Relaxed structures: Cmcm Zr3AlN(001) on Fm-3m Cu(100)

5 cells of Zr3AlN(001) on 15 of Cu(100), with [310] along [011]; the film is strained by +2.8% and −4.0% in the plane and +0.9% along its normal. The learned potential PET-MAD placed the film on the substrate, for up to three pairs of terminations. DFT then relaxed up to 6 Å on each side of the interface, with the rest of the substrate held and the rest of the film rigid, and the same atoms of each slab alone.

The interface (15 Al, 105 Cu, 15 N and 45 Zr atoms), relaxed in r2SCAN+rVV10:
180
Lattice="-7.5718 0 0 -2.5239 -12.6197 0 0 0 38.4" pbc="T T F"
Cu -7.572 -10.097 7.084
Cu -5.048 -10.097 7.084
Cu -2.524 -10.097 7.084
Cu -7.572 -7.573 7.084
Cu -5.048 -7.573 7.084
Cu -2.524 -7.573 7.084
Cu -7.572 -5.049 7.084
Cu -5.048 -5.049 7.084
Cu -2.524 -5.049 7.084
Cu -7.572 -2.525 7.084
Cu -5.048 -2.525 7.084
Cu -2.524 -2.525 7.084
Cu -5.048 -0.001 7.084
Cu -2.524 -0.001 7.084
Cu 0 -0.001 7.084
Cu -8.834 -11.359 8.802
Cu -6.311 -11.359 8.802
Cu -3.787 -11.359 8.802
Cu -8.834 -8.835 8.802
Cu -6.311 -8.835 8.802
Cu -3.787 -8.835 8.802
Cu -6.31 -6.311 8.802
Cu -3.787 -6.311 8.802
Cu -1.263 -6.311 8.802
Cu -6.31 -3.787 8.802
Cu -3.787 -3.787 8.802
Cu -1.263 -3.787 8.802
Cu -6.31 -1.263 8.802
Cu -3.787 -1.263 8.802
Cu -1.263 -1.263 8.802
Cu -7.571 -10.095 10.579
Cu -5.047 -10.095 10.579
Cu -2.523 -10.095 10.579
Cu -7.571 -7.571 10.579
Cu -5.047 -7.571 10.579
Cu -2.523 -7.571 10.579
Cu -7.571 -5.047 10.579
Cu -5.047 -5.047 10.579
Cu -2.523 -5.047 10.579
Cu -7.571 -2.523 10.579
Cu -5.047 -2.523 10.579
Cu -2.523 -2.523 10.579
Cu -5.047 0.001 10.579
Cu -2.523 0.001 10.579
Cu 0.001 0.001 10.579
Cu -8.834 -11.358 12.333
Cu -6.31 -11.358 12.333
Cu -3.786 -11.358 12.333
Cu -8.834 -8.834 12.333
Cu -6.31 -8.834 12.333
Cu -3.786 -8.834 12.333
Cu -6.31 -6.31 12.333
Cu -3.786 -6.31 12.333
Cu -1.262 -6.31 12.333
Cu -6.31 -3.786 12.333
Cu -3.786 -3.786 12.333
Cu -1.262 -3.786 12.333
Cu -6.31 -1.262 12.333
Cu -3.786 -1.262 12.333
Cu -1.262 -1.262 12.333
Cu -7.548 -10.093 14.109
Cu -5.018 -10.103 14.107
Cu -2.489 -10.099 14.126
Cu -7.529 -7.57 14.112
Cu -5.014 -7.573 14.117
Cu -2.486 -7.577 14.114
Cu -7.572 -5.051 14.113
Cu -2.528 -5.051 14.118
Cu -5.052 -5.049 14.108
Cu -7.612 -2.533 14.118
Cu -5.082 -2.529 14.121
Cu -2.567 -2.525 14.117
Cu -5.066 -0.012 14.109
Cu -2.54 -0.006 14.123
Cu -0.02 -0.001 14.116
Cu -8.795 -11.395 15.91
Cu -3.761 -11.354 15.886
Cu -6.327 -11.341 15.869
Cu -6.198 -8.856 15.916
Cu -8.712 -8.824 15.875
Cu -3.724 -8.822 15.891
Cu -8.8 -6.303 15.897
Cu -6.256 -6.316 15.878
Cu -3.742 -6.323 15.9
Cu -6.371 -3.792 15.905
Cu -3.836 -3.806 15.885
Cu -1.317 -3.799 15.899
Cu -6.405 -1.27 15.889
Cu -3.878 -1.258 15.917
Cu -1.34 -1.298 15.897
Cu -5.157 -12.568 17.576
Cu -2.372 -10.034 17.566
Cu -7.415 -7.553 17.639
Cu -5.208 -2.52 17.636
Cu -4.877 -10.16 17.743
Cu -2.394 -7.577 17.668
Cu -7.591 -5.052 17.662
Cu -5.048 -5.068 17.668
Cu -2.676 -2.561 17.682
Cu -0.132 -0.038 17.679
Cu -7.427 -10.101 17.75
Cu -4.909 -7.592 17.78
Cu -2.539 -5.074 17.767
Cu -7.722 -2.575 17.795
Cu -5.154 -0.076 17.806
Al -1.382 -3.87 19.646
Al -3.548 -6.414 19.667
Al -6.776 -1.26 19.668
Al -5.682 -8.933 19.754
Al -7.517 -11.363 19.864
Zr -2.931 -11.075 19.899
Zr -8.578 -8.54 19.876
Zr -6.437 -6.06 19.885
Zr -4.302 -3.55 19.894
Zr -2.223 -1.034 19.907
Zr -1.422 -6 21.73
Zr -6.926 -3.466 21.712
Zr -5.412 -11.082 21.8
Zr -3.458 -8.543 21.751
Zr -4.867 -0.966 21.769
N -3.234 -10.758 22.135
N -8.837 -8.226 22.123
N -6.804 -5.703 22.111
N -4.738 -3.193 22.117
N -2.695 -0.673 22.132
Zr -8.653 -10.425 22.442
Zr -6.668 -7.911 22.428
Zr -4.629 -5.399 22.421
Zr -2.558 -2.886 22.419
Zr -0.527 -0.35 22.426
Al -6.462 -10.158 24.344
Al -4.465 -7.637 24.331
Zr -7.159 -5.386 24.342
Al -2.44 -5.112 24.333
Zr -5.117 -2.873 24.343
Al -7.966 -2.585 24.334
Al -5.936 -0.059 24.343
Zr -3.609 -10.445 24.362
Zr -1.615 -7.908 24.354
Zr -3.082 -0.36 24.36
Zr -8.643 -10.455 26.241
Zr -6.624 -7.931 26.241
Zr -4.605 -5.407 26.241
Zr -2.586 -2.883 26.241
Zr -0.567 -0.359 26.241
N -3.237 -10.767 26.601
N -8.789 -8.243 26.601
N -6.77 -5.719 26.601
N -4.751 -3.195 26.601
N -2.732 -0.671 26.601
Zr -5.408 -11.074 26.962
Zr -3.389 -8.55 26.962
Zr -1.37 -6.026 26.962
Zr -6.922 -3.502 26.962
Zr -4.903 -0.978 26.962
Zr -2.847 -11.098 28.837
Zr -8.4 -8.574 28.837
Zr -6.381 -6.05 28.837
Zr -4.362 -3.526 28.837
Zr -2.343 -1.002 28.837
Al -7.552 -11.39 28.892
Al -5.532 -8.866 28.892
Al -3.513 -6.342 28.892
Al -1.494 -3.818 28.892
Al -7.047 -1.294 28.892
Zr -5.337 -11.126 30.75
Zr -3.317 -8.602 30.75
Zr -1.298 -6.078 30.75
Zr -6.851 -3.554 30.75
Zr -4.832 -1.03 30.75
N -3.153 -10.824 31.19
N -8.706 -8.3 31.19
N -6.687 -5.776 31.19
N -4.667 -3.252 31.19
N -2.648 -0.728 31.19
Zr -8.611 -10.462 31.394
Zr -6.591 -7.938 31.394
Zr -4.572 -5.414 31.394
Zr -2.553 -2.89 31.394
Zr -0.534 -0.366 31.394

The strained slab of Cmcm Zr3AlN(001) alone (15 Al, 15 N and 45 Zr atoms), relaxed in r2SCAN+rVV10:
75
Lattice="-7.5718 0 0 -2.5239 -12.6197 0 0 0 25.6" pbc="T T F"
Al -7.58 -11.37 6.998
Al -5.561 -8.846 6.998
Al -3.543 -6.323 6.998
Al -1.523 -3.798 6.998
Al -7.076 -1.275 6.998
Zr -2.889 -11.095 7.168
Zr -8.441 -8.571 7.168
Zr -6.423 -6.047 7.168
Zr -4.403 -3.523 7.168
Zr -2.384 -0.999 7.168
Zr -5.431 -11.079 8.933
Zr -3.412 -8.555 8.933
Zr -1.393 -6.031 8.933
Zr -6.945 -3.507 8.933
Zr -4.926 -0.983 8.933
N -3.236 -10.783 9.337
N -8.789 -8.259 9.337
N -6.77 -5.735 9.337
N -4.75 -3.211 9.337
N -2.731 -0.687 9.337
Zr -8.641 -10.459 9.708
Zr -6.621 -7.935 9.708
Zr -4.602 -5.411 9.708
Zr -2.583 -2.887 9.708
Zr -0.564 -0.363 9.708
Zr -3.611 -10.459 11.569
Al -6.446 -10.193 11.569
Zr -1.592 -7.935 11.569
Al -4.426 -7.669 11.569
Zr -7.145 -5.411 11.569
Al -2.407 -5.145 11.569
Zr -5.126 -2.887 11.569
Al -7.96 -2.622 11.569
Zr -3.107 -0.363 11.569
Al -5.941 -0.097 11.569
Zr -8.635 -10.482 13.457
Zr -6.615 -7.958 13.457
Zr -4.596 -5.434 13.457
Zr -2.577 -2.91 13.457
Zr -0.558 -0.386 13.457
N -3.228 -10.793 13.817
N -8.781 -8.269 13.817
N -6.761 -5.745 13.817
N -4.742 -3.221 13.817
N -2.723 -0.697 13.817
Zr -5.399 -11.1 14.178
Zr -3.38 -8.576 14.178
Zr -1.361 -6.053 14.178
Zr -6.914 -3.529 14.178
Zr -4.895 -1.005 14.178
Al -7.543 -11.417 16.108
Zr -2.839 -11.124 16.053
Al -5.524 -8.893 16.108
Zr -8.391 -8.6 16.053
Al -3.505 -6.369 16.108
Zr -6.372 -6.076 16.053
Al -1.485 -3.845 16.108
Zr -4.353 -3.552 16.053
Al -7.038 -1.321 16.108
Zr -2.334 -1.029 16.053
Zr -5.328 -11.153 17.966
Zr -3.309 -8.629 17.966
Zr -1.29 -6.105 17.966
Zr -6.842 -3.581 17.966
Zr -4.823 -1.057 17.966
N -3.144 -10.851 18.406
N -8.697 -8.327 18.406
N -6.678 -5.803 18.406
N -4.659 -3.279 18.406
N -2.64 -0.755 18.406
Zr -8.602 -10.489 18.61
Zr -6.583 -7.965 18.61
Zr -4.564 -5.441 18.61
Zr -2.544 -2.917 18.61
Zr -0.525 -0.393 18.61

The interface (15 Al, 105 Cu, 15 N and 45 Zr atoms), relaxed in r2SCAN+rVV10:
180
Lattice="-7.5718 0 0 -2.5239 -12.6197 0 0 0 38.4" pbc="T T F"
Cu -7.572 -10.097 6.983
Cu -5.048 -10.097 6.983
Cu -2.524 -10.097 6.983
Cu -7.572 -7.573 6.983
Cu -5.048 -7.573 6.983
Cu -2.524 -7.573 6.983
Cu -7.572 -5.049 6.983
Cu -5.048 -5.049 6.983
Cu -2.524 -5.049 6.983
Cu -7.572 -2.525 6.983
Cu -5.048 -2.525 6.983
Cu -2.524 -2.525 6.983
Cu -5.048 -0.001 6.983
Cu -2.524 -0.001 6.983
Cu 0 -0.001 6.983
Cu -8.834 -11.359 8.701
Cu -6.311 -11.359 8.701
Cu -3.787 -11.359 8.701
Cu -8.834 -8.835 8.701
Cu -6.311 -8.835 8.701
Cu -3.787 -8.835 8.701
Cu -6.31 -6.311 8.701
Cu -3.787 -6.311 8.701
Cu -1.263 -6.311 8.701
Cu -6.31 -3.787 8.701
Cu -3.787 -3.787 8.701
Cu -1.263 -3.787 8.701
Cu -6.31 -1.263 8.701
Cu -3.787 -1.263 8.701
Cu -1.263 -1.263 8.701
Cu -7.571 -10.095 10.479
Cu -5.047 -10.095 10.479
Cu -2.523 -10.095 10.479
Cu -7.571 -7.571 10.479
Cu -5.047 -7.571 10.479
Cu -2.523 -7.571 10.479
Cu -7.571 -5.047 10.479
Cu -5.047 -5.047 10.479
Cu -2.523 -5.047 10.479
Cu -7.571 -2.523 10.479
Cu -5.047 -2.523 10.479
Cu -2.523 -2.523 10.479
Cu -5.047 0.001 10.479
Cu -2.523 0.001 10.479
Cu 0.001 0.001 10.479
Cu -8.834 -11.358 12.232
Cu -6.31 -11.358 12.232
Cu -3.786 -11.358 12.232
Cu -8.834 -8.834 12.232
Cu -6.31 -8.834 12.232
Cu -3.786 -8.834 12.232
Cu -6.31 -6.31 12.232
Cu -3.786 -6.31 12.232
Cu -1.262 -6.31 12.232
Cu -6.31 -3.786 12.232
Cu -3.786 -3.786 12.232
Cu -1.262 -3.786 12.232
Cu -6.31 -1.262 12.232
Cu -3.786 -1.262 12.232
Cu -1.262 -1.262 12.232
Cu -7.572 -10.099 14.004
Cu -5.044 -10.108 14.015
Cu -2.521 -10.097 14.029
Cu -7.549 -7.573 14.022
Cu -5.028 -7.577 14.006
Cu -2.502 -7.584 14.018
Cu -7.561 -5.057 14.011
Cu -2.512 -5.056 14.012
Cu -5.032 -5.047 14.01
Cu -7.587 -2.533 14.012
Cu -5.062 -2.528 14.011
Cu -2.537 -2.522 14.008
Cu -5.068 -0.01 14.013
Cu -2.543 -0.001 14.021
Cu -0.02 0.001 14.01
Cu -8.843 -11.397 15.806
Cu -3.793 -11.376 15.795
Cu -6.377 -11.341 15.783
Cu -8.763 -8.854 15.783
Cu -6.268 -8.859 15.806
Cu -3.805 -8.807 15.793
Cu -8.816 -6.298 15.792
Cu -6.227 -6.321 15.768
Cu -3.736 -6.32 15.804
Cu -6.326 -3.791 15.781
Cu -3.766 -3.801 15.768
Cu -1.272 -3.793 15.793
Cu -6.378 -1.264 15.787
Cu -3.837 -1.275 15.79
Cu -1.291 -1.292 15.786
Cu -5.148 -12.599 17.415
Cu -2.525 -10.056 17.409
Cu -7.454 -7.551 17.463
Cu -2.445 -7.576 17.528
Cu -4.948 -5.064 17.536
Cu -7.538 -5.048 17.485
Cu -5.124 -2.526 17.451
Cu -5.063 -10.123 17.603
Cu -2.538 -2.576 17.592
Cu -7.572 -10.193 17.745
Cu -2.486 -5.052 17.747
Cu -7.644 -2.556 17.713
Cu -0.065 -0.102 17.669
Cu -5.149 -0.046 17.68
Cu -4.963 -7.603 17.78
Zr -2.553 -11.044 19.793
Zr -8.184 -8.487 19.799
Zr -6.178 -5.962 19.773
Zr -4.098 -3.463 19.763
Zr -2.028 -0.958 19.767
Zr -0.854 -4.062 20.131
Zr -6.345 -1.551 20.14
Zr -6.808 -11.649 20.212
N -4.662 -11.37 20.236
Zr -4.826 -9.113 20.228
Zr -2.877 -6.576 20.167
N -2.693 -8.837 20.254
N -8.275 -6.301 20.281
N -6.224 -3.784 20.28
N -4.159 -1.269 20.261
Al -8.996 -11.985 22.294
Al -7.005 -9.439 22.301
Al -4.997 -6.911 22.301
Al -2.96 -4.404 22.296
Al -0.917 -1.892 22.29
Zr -4.334 -11.653 22.411
Zr -2.336 -9.119 22.416
Zr -7.912 -6.589 22.413
Zr -5.881 -4.07 22.405
Zr -3.837 -1.558 22.406
Zr -6.89 -11.644 24.277
Zr -4.876 -9.121 24.278
Zr -2.859 -6.596 24.282
Zr -0.837 -4.072 24.284
Zr -6.385 -1.548 24.282
N -4.725 -11.324 24.652
N -2.706 -8.8 24.652
N -8.258 -6.277 24.652
N -6.239 -3.752 24.652
N -4.22 -1.229 24.652
Zr -2.559 -11.011 25.014
Zr -8.112 -8.487 25.014
Zr -6.093 -5.963 25.014
Zr -4.074 -3.439 25.014
Zr -2.054 -0.915 25.014
Zr -5.097 -11.001 26.916
Al -7.951 -10.723 26.894
Zr -3.078 -8.477 26.916
Al -5.932 -8.199 26.894
Zr -8.631 -5.953 26.916
Al -3.913 -5.675 26.894
Zr -6.612 -3.429 26.916
Al -1.893 -3.151 26.894
Zr -4.593 -0.905 26.916
Al -7.446 -0.627 26.894
Zr -2.546 -11.021 28.802
Zr -8.099 -8.498 28.802
Zr -6.08 -5.973 28.802
Zr -4.06 -3.45 28.802
Zr -2.041 -0.926 28.802
N -4.71 -11.335 29.143
N -2.691 -8.812 29.143
N -8.243 -6.288 29.143
N -6.224 -3.764 29.143
N -4.205 -1.24 29.143
Zr -6.901 -11.624 29.518
Zr -4.882 -9.1 29.518
Zr -2.863 -6.576 29.518
Zr -0.844 -4.052 29.518
Zr -6.396 -1.528 29.518
Zr -4.358 -11.649 31.304
Zr -2.339 -9.125 31.304
Zr -7.892 -6.601 31.304
Zr -5.873 -4.077 31.304
Zr -3.854 -1.553 31.304
Al -9.021 -11.963 31.483
Al -7.001 -9.439 31.483
Al -4.982 -6.915 31.483
Al -2.963 -4.391 31.483
Al -0.944 -1.867 31.483

The strained slab of Cmcm Zr3AlN(001) alone (15 Al, 15 N and 45 Zr atoms), relaxed in r2SCAN+rVV10:
75
Lattice="-7.5718 0 0 -2.5239 -12.6197 0 0 0 25.6" pbc="T T F"
Zr -2.536 -11.075 6.978
Zr -8.088 -8.55 6.978
Zr -6.069 -6.027 6.978
Zr -4.05 -3.503 6.978
Zr -2.031 -0.979 6.978
N -4.683 -11.401 7.205
N -2.664 -8.877 7.205
N -8.217 -6.353 7.205
N -6.198 -3.829 7.205
N -4.178 -1.305 7.205
Zr -6.836 -11.729 7.661
Zr -4.817 -9.205 7.661
Zr -2.798 -6.681 7.661
Zr -8.35 -4.157 7.661
Zr -6.331 -1.633 7.661
Al -9.063 -11.988 9.498
Zr -4.339 -11.71 9.533
Al -7.044 -9.464 9.498
Zr -2.32 -9.186 9.533
Al -5.025 -6.94 9.498
Zr -7.872 -6.662 9.533
Al -3.006 -4.417 9.498
Zr -5.853 -4.138 9.533
Al -0.987 -1.893 9.498
Zr -3.834 -1.614 9.533
Zr -6.901 -11.685 11.41
Zr -4.881 -9.161 11.41
Zr -2.862 -6.637 11.41
Zr -0.843 -4.113 11.41
Zr -6.396 -1.589 11.41
N -4.73 -11.37 11.782
N -2.711 -8.846 11.782
N -8.263 -6.322 11.782
N -6.244 -3.798 11.782
N -4.225 -1.274 11.782
Zr -2.564 -11.056 12.144
Zr -8.117 -8.532 12.144
Zr -6.098 -6.008 12.144
Zr -4.078 -3.484 12.144
Zr -2.059 -0.96 12.144
Zr -5.102 -11.047 14.046
Al -7.956 -10.768 14.023
Zr -3.083 -8.523 14.046
Al -5.936 -8.245 14.023
Zr -8.636 -5.999 14.046
Al -3.917 -5.721 14.023
Zr -6.617 -3.475 14.046
Al -1.898 -3.197 14.023
Zr -4.597 -0.951 14.046
Al -7.451 -0.673 14.023
Zr -2.551 -11.067 15.932
Zr -8.104 -8.543 15.932
Zr -6.084 -6.019 15.932
Zr -4.065 -3.495 15.932
Zr -2.046 -0.971 15.932
N -4.715 -11.381 16.273
N -2.695 -8.857 16.273
N -8.248 -6.333 16.273
N -6.229 -3.809 16.273
N -4.21 -1.285 16.273
Zr -6.906 -11.669 16.648
Zr -4.887 -9.145 16.648
Zr -2.868 -6.621 16.648
Zr -0.848 -4.097 16.648
Zr -6.401 -1.573 16.648
Zr -4.363 -11.694 18.434
Zr -2.344 -9.17 18.434
Zr -7.897 -6.646 18.434
Zr -5.878 -4.122 18.434
Zr -3.858 -1.598 18.434
Al -9.025 -12.008 18.613
Al -7.006 -9.484 18.613
Al -4.987 -6.96 18.613
Al -2.968 -4.436 18.613
Al -0.949 -1.912 18.613
